Relaxed surfaces of WMn4SiB2 (I4/mcm)

Miller indices refer to the conventional cell with roughly a = 5.8 Å, c = 10.4 Å. A slab's termination, or an adsorbate's site, needn't be the most stable one. Unless it was free, the lattice is the bulk crystal's, which may come from another functional.

A (001) slab (8 B, 16 Mn, 4 Si and 4 W atoms), relaxed in r2SCAN:
32
Lattice="5.7395 0 0 0 5.8599 0 0 0 25.4532" pbc="T T F"
Si 0 0 7.394
Mn 1.89 1.029 8.538
Mn 4.757 1.895 8.546
Mn 0.983 3.965 8.546
Mn 3.85 4.831 8.537
B 3.498 0.666 10.017
B 0.647 2.294 10.021
B 5.092 3.566 10.02
B 2.241 5.194 10.017
W 0 0 10.089
W 2.87 2.93 10.056
Mn 1.93 0.961 11.558
Mn 4.814 1.956 11.563
Mn 0.925 3.904 11.564
Mn 3.81 4.899 11.558
Si 2.87 2.93 12.7
Si 0 0 12.753
Mn 3.795 0.974 13.889
Mn 0.94 1.969 13.896
Mn 4.8 3.891 13.896
Mn 1.944 4.886 13.89
W 0 0 15.398
B 2.223 0.636 15.433
B 5.111 2.264 15.436
W 2.87 2.93 15.365
B 0.628 3.596 15.436
B 3.517 5.224 15.433
Mn 3.852 1.036 16.908
Mn 0.98 1.901 16.916
Mn 4.759 3.959 16.916
Mn 1.887 4.824 16.907
Si 2.87 2.93 18.06

A (001) slab (8 B, 16 Mn, 4 Si and 4 W atoms), relaxed in r2SCAN with the first 16 atoms held:
32
Lattice="5.7395 0 0 0 5.8599 0 0 0 24.2882" pbc="T T F"
W 0 0 10.048
B 2.232 0.656 10.048
B 5.102 2.274 10.048
W 2.87 2.93 10.048
B 0.637 3.586 10.048
B 3.507 5.204 10.048
Mn 3.815 0.977 11.562
Mn 0.945 1.953 11.562
Mn 4.794 3.907 11.562
Mn 1.924 4.882 11.562
Si 0 0 12.727
Si 2.87 2.93 12.727
Mn 1.924 0.977 13.892
Mn 4.794 1.953 13.892
Mn 0.945 3.907 13.892
Mn 3.815 4.882 13.892
Si 0 0 7.385
Si 2.87 2.93 7.385
Mn 3.853 1.033 8.53
Mn 0.983 1.897 8.53
Mn 4.756 3.963 8.53
Mn 1.886 4.827 8.53
W 0 0 15.364
B 3.508 0.643 15.44
B 0.638 2.287 15.439
W 2.87 2.93 15.364
B 5.102 3.573 15.44
B 2.232 5.217 15.439
Mn 1.871 1.04 16.89
Mn 4.741 1.89 16.89
Mn 0.999 3.97 16.89
Mn 3.868 4.82 16.89

A (102) slab (24 B, 48 Mn, 12 Si and 12 W atoms), relaxed in r2SCAN:
96
Lattice="5.8599 0 0 0 15.7016 0 0 0 25.4528" pbc="T T F"
Mn 4.756 0.379 7.43
Mn 1.104 8.229 7.43
B 5.099 2.528 7.469
B 0.761 10.379 7.469
Mn 4.023 4.488 7.58
Mn 1.837 12.338 7.58
Si 0.058 6.039 7.757
Si 5.802 13.889 7.757
W 2.918 2.104 7.886
W 2.942 9.955 7.886
Mn 3.954 7.553 7.991
Mn 1.906 15.404 7.991
B 0.616 1.645 8.059
B 5.244 9.496 8.059
Mn 0.854 3.787 8.333
Mn 5.006 11.638 8.333
B 3.534 0.489 9.35
Mn 1.943 6.141 9.308
B 2.326 8.34 9.35
Mn 3.917 13.992 9.308
Mn 4.845 2.398 9.635
Mn 1.015 10.249 9.635
W 5.855 0.01 9.78
Si 2.883 3.936 9.757
W 0.005 7.86 9.78
Si 2.977 11.787 9.757
Mn 4.861 5.433 9.971
Mn 0.999 13.284 9.971
B 3.59 7.381 10.233
B 2.27 15.231 10.233
Mn 1.921 1.723 10.265
Mn 3.939 9.574 10.265
Mn 0.968 4.039 11.309
B 0.643 6.22 11.298
Mn 4.892 11.889 11.308
B 5.216 14.071 11.298
Mn 3.902 0.337 11.534
Mn 1.957 8.188 11.534
W 2.917 5.747 11.738
W 2.943 13.598 11.738
Si 5.853 1.827 11.769
Si 0.007 9.677 11.769
Mn 3.89 3.314 11.948
Mn 1.97 11.165 11.948
B 5.194 5.281 12.171
Mn 4.882 7.472 12.206
B 0.666 13.131 12.171
Mn 0.978 15.323 12.206
Mn 1.952 1.935 13.247
Mn 3.908 9.786 13.246
B 2.264 4.127 13.282
B 3.596 11.978 13.282
Mn 0.96 6.093 13.505
Mn 4.9 13.944 13.505
W 5.847 3.661 13.715
Si 2.923 7.581 13.683
W 0.013 11.512 13.715
Si 2.937 15.432 13.683
Mn 4.887 1.22 13.918
Mn 0.973 9.071 13.918
Mn 3.898 5.369 14.144
Mn 1.962 13.22 14.144
B 3.573 3.187 14.155
B 2.287 11.038 14.155
B 0.661 2.027 15.22
Mn 4.85 7.685 15.187
B 5.199 9.878 15.22
Mn 1.009 15.536 15.187
Mn 1.931 3.974 15.482
Mn 3.929 11.825 15.482
W 2.935 1.547 15.673
Si 5.813 5.471 15.696
W 2.925 9.398 15.673
Si 0.047 13.322 15.696
Mn 1.915 7.009 15.818
Mn 3.945 14.86 15.818
B 5.256 1.068 16.103
Mn 4.873 3.267 16.144
B 0.604 8.918 16.103
Mn 0.987 11.117 16.144
Mn 3.784 5.62 17.12
Mn 2.076 13.471 17.119
B 3.545 7.763 17.394
B 2.315 15.613 17.394
Mn 1.024 1.854 17.462
Mn 4.836 9.705 17.462
W 5.848 7.303 17.566
W 0.012 15.154 17.567
Si 2.988 3.369 17.696
Si 2.872 11.22 17.696
Mn 1.093 4.92 17.873
Mn 4.767 12.771 17.872
Mn 4.034 1.178 18.022
B 2.169 6.879 17.983
Mn 1.826 9.029 18.022
B 3.691 14.73 17.984

A (112) slab (16 B, 32 Mn, 8 Si and 8 W atoms, net moment 1.1 μB), relaxed in r2SCAN with the first 22 atoms held:
64
Lattice="6.7464 0 0 0.1035 8.2018 0 0 0 27.1973" pbc="T T F"
B 4.97 2.008 11.511
Mn 6.705 0.649 11.712
Mn 6.75 3.368 11.698
Mn 2.657 2.011 12.042
W 4.305 4.047 12.413
W 4.357 8.148 12.413
Mn 5.952 6.083 12.785
Mn 1.86 4.726 13.128
Mn 1.905 7.445 13.115
B 3.64 6.086 13.315
Mn 5.061 1.981 13.882
B 3.019 1.056 14.044
B 3.046 2.884 14.039
Si 6.431 4.02 14.041
Si 6.483 8.121 14.041
Mn 1.004 1.959 14.201
B 2.528 6.055 14.767
Mn 4.263 4.696 14.968
Mn 4.308 7.415 14.954
Mn 0.216 6.059 15.298
W 1.812 3.994 15.669
W 1.863 8.094 15.669
Si 4.706 0.017 7.504
Mn 3.282 2.052 7.529
Si 4.771 4.079 7.494
B 1.308 1.19 7.698
B 1.285 2.855 7.689
Mn 6.031 2.029 7.78
Mn 2.49 4.705 8.24
Mn 2.547 7.542 8.267
B 0.747 6.131 8.474
Mn 5.171 6.139 8.744
W 0.071 4.126 9.06
W 0.12 8.144 9.073
Mn 1.593 2.026 9.692
Mn 4.282 0.663 9.876
Mn 4.358 3.423 9.878
B 6.074 2.023 10.073
Mn 0.841 6.126 10.728
Si 2.177 4.097 10.773
B 5.567 5.201 10.775
B 5.587 7.031 10.765
Si 2.22 8.144 10.78
Mn 3.56 6.107 10.954
Mn 3.383 1.922 16.049
Mn 6.089 0.589 16.407
Mn 6.114 3.273 16.378
B 1.113 1.928 16.635
Mn 2.587 6.036 17.141
Si 3.95 3.962 17.304
B 0.547 5.087 17.291
B 0.571 6.951 17.291
Si 3.986 8.073 17.303
Mn 5.318 6.02 17.387
B 6.744 1.93 18.163
Mn 1.647 0.461 18.263
Mn 1.731 3.356 18.252
Mn 4.401 1.904 18.628
W 6.012 4.034 18.874
W 6.086 8.02 18.888
Mn 1.02 6.036 19.329
Mn 3.596 4.768 19.668
B 5.534 6.033 19.686
Mn 3.584 7.326 19.69

A (114) slab (20 B, 40 Mn, 10 Si and 10 W atoms, net moment 0.4 μB), relaxed in r2SCAN with the first 26 atoms held:
80
Lattice="8.2024 0 0 3.931 9.7951 0 0 0 25.7214" pbc="T T F"
Mn 3.368 2.537 10.886
Mn 8.851 2.551 10.876
Mn 6.061 6.113 11.333
B 10.103 8.844 11.357
Mn 6.146 1.406 11.624
B 5.11 8.082 11.855
B 6.939 8.076 11.858
Mn 10.174 4.956 12.089
Mn 2.056 0.249 12.38
B 10.148 7.313 12.356
Mn 4.75 3.825 12.827
Mn 7.469 3.811 12.837
Si 4.101 1.465 12.978
Si 8.202 1.465 12.978
W 4.016 6.362 12.978
W 8.117 6.362 12.978
Mn 8.766 8.913 13.119
Mn 11.485 8.899 13.128
Mn 2.045 2.68 13.575
B 6.087 5.411 13.599
Mn 6.061 7.768 13.867
B 2.923 4.643 14.101
B 9.296 4.649 14.097
Mn 6.158 1.523 14.331
B 6.132 3.88 14.599
Mn 10.174 6.611 14.622
Mn 6.13 2.117 7.638
B 2.817 5.25 7.643
B 9.333 5.189 7.629
B 6.072 4.326 8.034
Mn 10.118 7.062 8.053
Mn 0.534 1.037 8.382
Mn 3.455 0.979 8.395
W 8.159 3.543 8.446
Mn 7.439 6.057 8.441
Si 3.909 8.429 8.414
Si 8.082 8.434 8.434
W 4.018 3.552 8.477
Mn 4.673 6.076 8.455
B 2.01 2.473 9.13
Mn 10.095 9.587 9.124
Mn 1.976 4.715 9.536
B 5.192 1.741 9.624
B 7.041 1.744 9.647
Mn 5.988 8.406 9.757
B 2.017 0.942 10.103
Mn 6.083 3.642 10.188
Mn 3.303 7.256 10.568
Mn 8.733 7.281 10.595
W 4.099 0.01 10.742
Si 4.056 4.896 10.726
Si 8.091 4.91 10.725
W 12.13 9.79 10.753
Mn 0.762 0.402 15.078
Mn 3.449 0.401 15.121
W 4.105 2.943 15.209
W 8.203 2.921 15.223
Si 4.002 7.835 15.221
Si 8.115 7.818 15.203
Mn 7.509 5.438 15.347
Mn 4.726 5.476 15.369
Mn 10.143 9.065 15.775
B 2.086 1.996 15.891
Mn 2.045 4.311 16.189
B 5.257 1.187 16.327
B 7.125 1.176 16.341
Mn 6.074 7.96 16.494
B 2.077 0.428 16.947
Mn 6.139 3.175 16.855
Mn 8.898 6.708 17.281
Mn 3.257 6.67 17.376
W 3.953 9.205 17.395
W 8.106 9.241 17.431
Si 4.117 4.363 17.549
Si 8.171 4.357 17.517
Mn 3.552 1.94 17.623
Mn 8.843 1.975 17.595
Mn 6.139 5.872 17.859
B 10.136 8.421 17.971
Mn 6.177 0.823 18.322

A (213) slab (20 B, 40 Mn, 10 Si and 10 W atoms, net moment 1.2 μB), relaxed in r2SCAN with the first 27 atoms held:
80
Lattice="6.7464 0 0 2.6484 12.7781 0 0 0 24.6668" pbc="T T F"
Si 4.672 4.406 10.505
Mn 6.891 7.954 10.481
W 0 0 11.027
Si 4.723 8.372 11.55
Mn 2.503 4.824 11.573
B 7.515 6.189 11.725
B 8.109 9.47 11.842
Mn 4.302 0.475 11.892
Mn 1.647 1.874 11.905
Mn 3.404 10.406 11.921
W 6.798 3.966 12.072
Mn 5.202 6.057 12.24
Mn 6.094 10.303 12.224
Mn 2.548 7.456 12.253
B 8.136 11.239 12.303
B 6.082 1.742 12.419
Mn 4.347 3.107 12.571
Si 4.775 12.337 12.595
W 6.85 7.931 13.117
Si 2.178 3.525 13.64
Mn 9.353 12.755 13.663
B 4.97 1.342 13.815
B 5.564 4.623 13.932
Mn 7.605 5.559 14.011
Mn 4.405 8.406 13.982
Mn 8.497 9.805 13.995
W 6.902 11.897 14.162
Si 7.222 5.278 7.341
Mn 5.046 1.819 7.374
Mn 2.797 10.087 7.636
B 3.132 2.998 7.713
Mn 6.634 11.51 7.712
B 3.822 6.375 7.82
Mn 4.966 4.443 7.917
Mn 5.801 7.213 7.894
W 2.515 0.902 7.958
Mn 0.853 2.931 8.042
Mn 1.813 7.164 8.122
B 3.797 8.029 8.163
B 4.419 11.527 8.239
Si 7.274 9.21 8.309
Mn 0.127 0.148 8.427
W 2.546 4.809 8.821
Mn 5.014 9.601 9.226
Si 4.618 0.439 9.453
B 3.332 11.054 9.61
B 1.293 1.545 9.76
Mn 6.825 5.301 9.8
Mn 3.295 2.45 9.931
Mn 4.141 6.687 9.936
W 2.612 8.809 9.992
Mn 6.007 2.366 10.135
Mn 7.749 10.881 10.127
B 1.301 3.327 10.236
Mn 5.074 12.298 10.181
B 1.869 6.552 10.333
Mn 2.694 1.209 14.235
Mn 3.566 5.478 14.225
Mn 6.763 2.626 14.341
B 5.564 6.395 14.403
B 6.186 9.633 14.5
Si 2.213 7.477 14.691
Mn 4.439 11.015 14.665
W 4.295 3.104 15.323
Mn 6.715 7.811 15.767
Si 9.01 11.503 15.871
Mn 5.015 0.739 16.044
B 5.051 9.261 16.005
Mn 5.992 4.995 16.117
B 5.646 12.592 16.117
Mn 1.037 0.715 16.209
Mn 1.873 3.478 16.222
W 4.308 7.018 16.206
B 3.005 1.54 16.337
B 3.719 4.92 16.431
Mn 6.792 10.578 16.408
Mn 2.741 9.097 16.463
Si 6.377 2.628 16.796
Mn 1.8 6.089 16.766
W 4.381 11.038 17.111

A (103) slab (16 B, 32 Mn, 8 Si and 8 W atoms, net moment 2.2 μB), relaxed in r2SCAN with the first 23 atoms held:
64
Lattice="5.8599 0 0 -2.9299 10.1396 0 0 0 26.9232" pbc="T T F"
B 0.656 2.682 11.524
Mn 3.907 5.656 11.456
Si 0 7.075 11.946
Mn 0.977 9.324 11.918
Mn 0.977 4.825 11.973
B 3.586 1.328 12.367
Mn -1.953 8.493 12.435
W 0 0.786 12.704
B 2.274 0.245 13.04
Mn 4.882 3.22 12.972
Mn 1.953 6.887 13.434
Mn 1.953 2.388 13.489
Si 2.93 4.638 13.462
B 2.274 9.031 13.883
Mn -0.977 6.056 13.951
W 0 8.489 14.22
Mn 3.907 0.783 14.488
B -2.274 7.948 14.556
Si 0 2.201 14.978
Mn 0.977 4.451 14.95
Mn -1.953 10.091 15.005
B 0.656 6.594 15.399
Mn 3.907 3.619 15.468
Mn -1.086 6.468 7.458
Mn 1.907 5.764 7.892
B -0.746 8.616 7.875
W 2.925 8.11 8.207
B 0.622 7.624 8.255
Mn 1.123 0.351 8.37
Si 3.006 1.868 8.839
Mn 3.995 4.098 8.924
Mn 0.863 9.675 8.967
B 3.564 6.24 9.338
Mn 1.021 3.282 9.362
W 0.025 5.705 9.69
B 2.276 5.115 10.006
Mn -1.001 8.068 9.971
Mn 4.88 1.646 10.388
Si 2.898 9.544 10.397
Mn 1.97 7.268 10.486
B -0.63 3.773 10.83
Mn 1.938 0.828 10.899
W 2.943 3.232 11.196
W 2.936 6.051 15.731
Mn 1.933 8.455 16.022
B -0.641 5.503 16.084
Mn 1.947 2.017 16.456
Mn -1.006 7.648 16.497
Si -0.03 9.886 16.528
B 2.287 4.169 16.904
Mn 4.849 1.221 16.951
W 0.021 3.589 17.233
B 3.556 3.048 17.596
Mn 1.012 6.037 17.558
Mn 3.968 5.203 18.019
Mn -2.053 9.737 17.968
Si 2.992 7.414 18.073
B 0.639 1.655 18.616
Mn 1.089 8.896 18.572
W 2.95 1.181 18.733
B 5.116 0.686 19.047
Mn 1.897 3.54 19.041
Mn 4.812 2.816 19.492
Si -0.003 5.03 19.506

A (105) slab (24 B, 48 Mn, 12 Si and 12 W atoms, net moment 2.7 μB), relaxed in r2SCAN with the first 39 atoms held:
96
Lattice="5.8599 0 0 -2.9299 15.316 0 0 0 28.3729" pbc="T T F"
Mn -0.977 8.665 11.727
Si 0 4.684 11.97
Mn 4.882 0.702 12.213
B 2.274 11.594 12.249
Mn 0.977 6.894 12.388
W 0 10.997 12.472
Mn -0.977 15.101 12.555
Mn 3.907 5.977 12.731
B 3.586 10.4 12.695
Si 2.93 1.995 12.974
Mn 0.977 13.329 13.216
B 0.656 8.906 13.252
Mn 1.953 4.205 13.392
W 2.93 8.309 13.475
Mn -1.953 12.412 13.559
Mn 4.882 3.288 13.734
B -0.656 7.712 13.698
Si 2.93 14.623 13.977
Mn 1.953 10.641 14.22
B 2.274 6.217 14.256
Mn 0.977 1.517 14.396
W 0 5.62 14.479
Mn -0.977 9.724 14.562
Mn 3.907 0.6 14.738
B 3.586 5.023 14.702
Si 0 11.934 14.981
Mn 0.977 7.952 15.224
B 0.656 3.529 15.26
Mn -0.977 14.144 15.399
W 2.93 2.932 15.483
Mn 3.907 7.035 15.566
B 5.204 2.335 15.706
Mn 1.953 13.227 15.742
Si 2.93 9.245 15.985
Mn 1.953 5.264 16.227
B 2.274 0.84 16.263
Mn -1.953 11.456 16.403
W 0 0.243 16.486
Mn 4.882 4.347 16.57
Mn 4.767 4.978 7.467
Mn 1.919 4.186 7.78
B -0.757 6.993 8.283
Mn 3.967 2.313 8.415
B 0.616 5.953 8.448
W 2.911 6.438 8.507
Mn 1.045 1.5 8.715
Mn 4.042 8.734 9.143
B 3.557 4.394 9.262
Mn 1.879 14.937 9.434
W 0.02 3.802 9.48
Mn 0.85 7.807 9.573
B 2.279 3.15 9.699
Mn -1.052 14.113 9.699
Si 0.062 10.112 9.907
B 5.214 1.672 10.204
Mn -1.017 6.04 10.237
Mn 1.056 12.283 10.419
W 2.923 1.079 10.51
Mn 1.965 5.165 10.587
B 0.634 0.458 10.652
Mn -1.924 11.4 10.694
Si 2.892 7.409 10.94
Mn 3.91 3.381 11.21
B 0.64 14.266 11.219
Mn 1.942 9.602 11.376
W 2.931 13.694 11.505
Mn 0.951 2.469 11.559
B -0.657 13.076 11.662
Mn 0.976 10.532 16.737
B 0.642 14.965 16.714
Si -0.031 6.539 17.02
Mn 1.027 2.555 17.27
B -2.294 13.464 17.285
Mn -0.993 8.771 17.401
W -0.004 12.858 17.467
Mn 3.966 1.665 17.562
Mn 1.913 7.895 17.725
B 2.275 12.266 17.73
Si 2.989 3.828 18.034
Mn -1.034 15.147 18.242
B -0.654 10.787 18.252
Mn 3.801 6.117 18.399
W 2.93 10.154 18.471
Mn 1.885 14.317 18.569
B 0.614 9.561 18.721
Mn 1.082 5.164 18.825
Si 0.009 1.168 18.983
Mn -1.92 12.474 19.256
W 0.012 7.508 19.468
B 3.56 7.995 19.455
Mn 1.017 11.611 19.553
B 2.177 6.959 19.678
Si -0.007 13.773 19.979
Mn -1.05 9.769 20.24
Mn 1.869 8.96 20.527
Si 2.9 11.122 20.982

A (112) slab (32 B, 64 Mn, 16 Si and 16 W atoms), relaxed in r2SCAN:
128
Lattice="8.2024 0 0 -0.1703 13.4916 0 0 0 27.7637" pbc="T T F"
W 7.947 13.441 7.54
W 4.016 13.458 7.528
Mn 1.897 11.975 7.845
Mn 1.928 5.383 7.904
B 2.03 0.67 8.146
Mn 0.598 2.333 8.119
Mn 3.394 2.356 8.069
Mn 0.467 9.023 8.065
Mn 3.353 9.012 8.057
B 1.907 7.478 8.361
B 6.978 1.227 8.939
Si 4.08 4.59 8.9
Si 8.043 4.557 8.89
Si 3.992 11.303 8.874
Si 7.958 11.3 8.86
B 5.176 1.227 8.981
Mn 6.049 6.014 9.014
Mn 5.98 12.737 8.992
B 5.159 7.989 9.086
B 6.848 8.02 9.076
Mn 6.053 3.199 9.202
Mn 5.985 9.99 9.232
B 1.996 1.796 9.75
Mn 0.412 6.809 9.749
Mn 3.422 6.814 9.729
B 1.901 8.516 9.795
Mn 0.664 0.022 9.892
Mn 3.361 0.052 9.898
Mn 1.966 4.06 10.197
Mn 1.877 10.842 10.229
W 4.018 2.495 10.644
W 8.111 2.459 10.621
W 3.927 9.247 10.64
W 8.043 9.233 10.644
Mn 6.079 0.884 11.025
Mn 5.978 7.671 11.096
Mn 4.66 4.941 11.322
Mn 7.433 4.886 11.326
Mn 4.574 11.695 11.324
Mn 7.324 11.673 11.302
B 6.051 3.191 11.544
B 5.963 9.94 11.551
Mn 1.961 1.705 12.1
Mn 1.865 8.462 12.134
B 1.013 3.725 12.24
B 2.833 3.735 12.247
Si 3.901 7.102 12.219
Si 8.046 7.09 12.224
Si 4.017 0.367 12.264
Si 8.129 0.356 12.253
B 0.93 10.494 12.263
B 2.754 10.483 12.257
Mn 1.881 5.746 12.401
Mn 1.808 12.507 12.41
B 6.008 4.302 12.976
B 5.926 11.05 12.98
Mn 7.384 2.528 13.175
Mn 4.663 2.552 13.175
Mn 4.591 9.279 13.195
Mn 7.316 9.279 13.174
Mn 5.964 6.603 13.505
Mn 5.895 13.355 13.506
W 3.927 4.987 13.879
W 8.03 4.986 13.875
W 3.85 11.728 13.885
W 7.95 11.73 13.889
Mn 1.882 3.36 14.258
Mn 1.813 10.112 14.259
Mn 0.563 0.696 14.589
Mn 3.284 0.672 14.589
Mn 0.461 7.437 14.59
Mn 3.186 7.437 14.569
B 1.851 5.665 14.784
B 1.769 12.414 14.788
Mn 5.969 4.209 15.354
Mn 5.896 10.97 15.363
Si 3.93 2.857 15.5
Si 8.02 2.868 15.511
B 5.023 6.233 15.506
B 6.847 6.222 15.501
Si 3.876 9.613 15.545
Si 7.933 9.626 15.54
B 4.944 12.981 15.517
B 6.764 12.991 15.524
Mn 5.912 8.253 15.63
Mn 5.986 1.519 15.664
B 1.896 0.033 16.22
B 1.814 6.776 16.213
Mn 3.203 5.02 16.439
Mn 0.344 11.829 16.437
Mn 3.117 11.774 16.441
Mn 0.453 5.043 16.462
Mn 1.868 2.34 16.739
Mn 1.799 9.044 16.668
W 3.929 0.729 17.12
W 8.039 0.764 17.143
W 3.85 7.469 17.124
W 7.937 7.482 17.119
Mn 5.9 5.873 17.535
Mn 5.811 12.656 17.567
Mn 4.586 3.172 17.866
Mn 7.283 3.202 17.872
B 5.951 1.428 18.014
B 5.876 8.2 17.968
Mn 4.355 9.902 18.035
Mn 7.365 9.906 18.015
Mn 1.792 6.726 18.532
Mn 1.894 0.025 18.562
B 0.929 8.696 18.688
B 2.618 8.727 18.678
Mn 1.728 10.702 18.75
B 0.969 1.997 18.825
B 2.771 1.997 18.783
Mn 1.797 3.978 18.771
Si 3.785 5.413 18.89
Si 8.021 5.415 18.904
Si 3.697 12.126 18.864
Si 7.936 12.159 18.874
B 5.869 9.237 19.403
Mn 7.349 0.891 19.645
B 5.917 2.553 19.618
Mn 4.552 0.868 19.695
Mn 4.424 7.703 19.706
Mn 7.31 7.693 19.699
Mn 5.88 4.741 19.919
Mn 5.849 11.332 19.86
W 3.76 3.258 20.235
W 8.032 3.275 20.224

A (103) slab (32 B, 64 Mn, 16 Si and 16 W atoms, net moment 1.5 μB), relaxed in r2SCAN:
128
Lattice="5.8599 0 0 0 20.2793 0 0 0 26.9232" pbc="T T F"
Si 2.902 3.858 7.354
Mn 1.844 6.072 7.413
Mn 2.24 1.444 7.605
Mn 4.804 5.344 7.883
B 2.162 8.191 7.885
Mn 1.892 15.537 7.961
B 5.245 18.443 7.992
W 5.846 7.696 8.209
W 3.057 17.826 8.242
B 3.544 7.217 8.311
Mn 1.09 10.091 8.368
B 0.725 17.393 8.384
Mn 4.144 20.189 8.451
Si 0.037 1.485 8.837
Si 2.977 11.602 8.837
Mn 1.013 3.685 8.906
Mn 3.982 13.843 8.948
Mn 1.016 19.47 8.883
Mn 3.777 9.271 8.965
Mn 3.911 2.825 9.35
B 0.599 5.823 9.335
Mn 1.002 13.045 9.334
B 3.562 15.972 9.356
W 5.824 15.5 9.627
W 2.924 5.274 9.677
B 5.195 4.704 10.016
Mn 1.903 7.64 9.979
B 2.25 14.875 10.019
Mn 4.904 17.809 9.996
Mn 1.93 1.229 10.447
Si 5.797 9.133 10.397
Mn 4.852 11.39 10.379
Si 2.937 19.273 10.416
Mn 4.849 6.856 10.479
Mn 1.966 17.028 10.485
B 2.279 3.372 10.842
B 5.219 13.528 10.814
Mn 4.909 0.411 10.909
Mn 1.908 10.572 10.892
W 0.003 2.822 11.182
W 2.913 12.973 11.197
B 3.584 2.28 11.503
Mn 0.961 5.259 11.463
B 0.631 12.426 11.506
Mn 3.895 15.403 11.47
Mn 3.882 8.929 11.945
Mn 0.966 14.58 11.924
Mn 1 19.066 11.933
Mn 3.901 4.426 11.966
Si 2.906 6.674 11.975
Si 0.014 16.81 11.966
B 0.667 0.93 12.372
Mn 0.938 8.097 12.427
B 3.553 11.066 12.357
Mn 3.921 18.234 12.432
W 2.948 0.385 12.69
W 5.826 10.53 12.685
Mn 4.874 12.979 12.946
Mn 1.948 2.825 12.962
B 2.242 9.984 13.025
B 5.222 20.125 13.038
Mn 4.857 6.494 13.447
Mn 1.971 16.64 13.431
Mn 4.9 1.989 13.493
Si 5.841 4.245 13.458
Mn 1.927 12.135 13.476
Si 2.912 14.384 13.465
B 5.172 8.645 13.899
B 2.292 18.783 13.885
Mn 1.944 5.65 13.977
Mn 4.878 15.804 13.961
W 2.896 8.099 14.238
W 0.018 18.244 14.234
Mn 0.991 0.395 14.492
Mn 3.868 10.532 14.496
B 0.623 7.563 14.566
B 3.597 17.699 14.551
Si 5.836 11.955 14.948
Si 2.944 1.819 14.958
Mn 3.896 4.049 15
Mn 0.952 9.7 14.978
Mn 0.971 14.203 14.958
Mn 3.93 19.842 14.99
B 3.56 6.203 15.417
B 0.654 16.35 15.42
Mn 0.965 3.226 15.453
Mn 3.891 13.37 15.46
W 5.843 5.656 15.727
W 2.933 15.807 15.741
Mn 4.838 8.057 16.031
Mn 1.979 18.218 16.015
B 2.289 5.101 16.109
B 5.209 15.257 16.082
Mn 4.896 1.601 16.438
Mn 1.919 11.773 16.444
Mn 1.922 7.239 16.544
Si 2.867 9.496 16.526
Mn 4.86 17.4 16.477
Si 0.008 19.635 16.507
Mn 1.974 0.82 16.927
B 5.18 3.754 16.904
Mn 4.833 10.989 16.944
B 2.265 13.926 16.908
W 5.854 13.355 17.246
W 2.894 3.129 17.296
B 0.632 2.657 17.568
Mn 3.932 5.584 17.59
B 3.529 12.806 17.589
Mn 0.981 15.804 17.574
Mn 1.052 4.786 17.975
Mn 0.847 9.358 17.958
Mn 3.943 14.944 18.017
Mn 3.946 19.438 18.041
Si 0.047 7.027 18.087
Si 2.967 17.144 18.087
B 3.655 1.237 18.539
Mn 1.214 18.719 18.473
Mn 4.02 8.538 18.555
B 0.614 11.412 18.612
W 0.127 0.803 18.681
W 2.916 10.933 18.714
B 2.315 0.186 18.931
Mn 4.822 3.092 18.962
B 5.092 10.438 19.038
Mn 1.874 13.285 19.04
Mn 5.17 17.185 19.318
Mn 4.774 12.557 19.51
Si 5.832 14.771 19.569
